Relaxed structures: Rh(001) on PbWO4(101) (scheelite structure)

The metal film is strained to fit the substrate, and the learned potential PET-MAD placed it. DFT then relaxed the substrate's upper half and the film's two nearest planes, with the rest of the film rigid.

The substrate's slab alone (32 O, 8 Pb and 8 W atoms), relaxed in r2SCAN+rVV10:
48
Lattice="2.0925 5.0349 0 -12.1148 5.0349 0 0 0 27.4939" pbc="T T F"
O -6.89 3.898 5.5
O 0.214 3.898 5.5
Pb -4.394 4.64 5.634
Pb -9.405 9.675 5.634
O -2.516 3.131 6.036
O -7.527 8.166 6.036
O -9.449 5.927 6.412
O -2.346 5.927 6.412
W -0.858 3.158 6.676
W -5.869 8.193 6.676
O -0.282 1.444 6.915
O -5.293 6.479 6.915
O -4.953 3.486 7.589
O -9.964 8.52 7.589
W -9.384 6.827 7.921
W -2.28 6.827 7.921
O -7.85 4.036 8.241
O -0.746 4.036 8.241
O -2.745 1.899 8.644
O -7.756 6.934 8.644
O -10.404 5.908 9.067
O -3.301 5.908 9.067
Pb -0.826 0.343 9.182
Pb -5.837 5.378 9.182
Pb -9.306 3.912 10.389
Pb -2.202 3.912 10.389
O -4.782 3.238 10.479
O -9.793 8.273 10.479
O -0.352 2.3 10.931
O -5.363 7.335 10.931
O -7.333 5.199 11.332
O -0.23 5.199 11.332
W -10.826 7.417 11.645
W -3.722 7.417 11.645
O -10.252 5.724 11.99
O -3.148 5.724 11.99
O -2.772 2.765 12.655
O -7.783 7.8 12.655
W -2.192 1.058 12.89
W -7.203 6.093 12.89
O -5.709 3.324 13.133
O -10.721 8.359 13.133
O -0.526 1.087 13.52
O -5.537 6.122 13.52
Pb -10.817 4.576 13.933
Pb -3.713 4.576 13.933
O -8.264 5.353 14.068
O -1.161 5.353 14.068

The strained film alone (40 Rh atoms), relaxed in r2SCAN+rVV10:
40
Lattice="2.0925 5.0349 0 -12.1148 5.0349 0 0 0 27.4939" pbc="T T F"
Rh 0.392 1.943 16.453
Rh -2.031 2.95 16.453
Rh -4.454 3.957 16.453
Rh 1.438 4.46 16.453
Rh -6.877 4.964 16.453
Rh -0.985 5.467 16.453
Rh -9.3 5.971 16.453
Rh -3.408 6.474 16.453
Rh -5.831 7.481 16.453
Rh -8.254 8.488 16.453
Rh -1.345 1.188 18.287
Rh -3.768 2.195 18.287
Rh -6.191 3.202 18.287
Rh -0.299 3.706 18.287
Rh -8.614 4.209 18.287
Rh -2.722 4.713 18.287
Rh -11.037 5.216 18.287
Rh -5.145 5.72 18.287
Rh -7.568 6.727 18.287
Rh -9.991 7.734 18.287
Rh 0.389 1.944 20.183
Rh -2.034 2.951 20.183
Rh -4.457 3.958 20.183
Rh 1.435 4.462 20.183
Rh -6.88 4.965 20.183
Rh -0.988 5.469 20.183
Rh -9.303 5.972 20.183
Rh -3.411 6.476 20.183
Rh -5.834 7.483 20.183
Rh -8.257 8.489 20.183
Rh -1.346 1.189 22.077
Rh -3.769 2.196 22.077
Rh -6.192 3.203 22.077
Rh -0.299 3.706 22.077
Rh -8.615 4.21 22.077
Rh -2.722 4.713 22.077
Rh -11.037 5.217 22.077
Rh -5.145 5.72 22.077
Rh -7.568 6.727 22.077
Rh -9.991 7.734 22.077
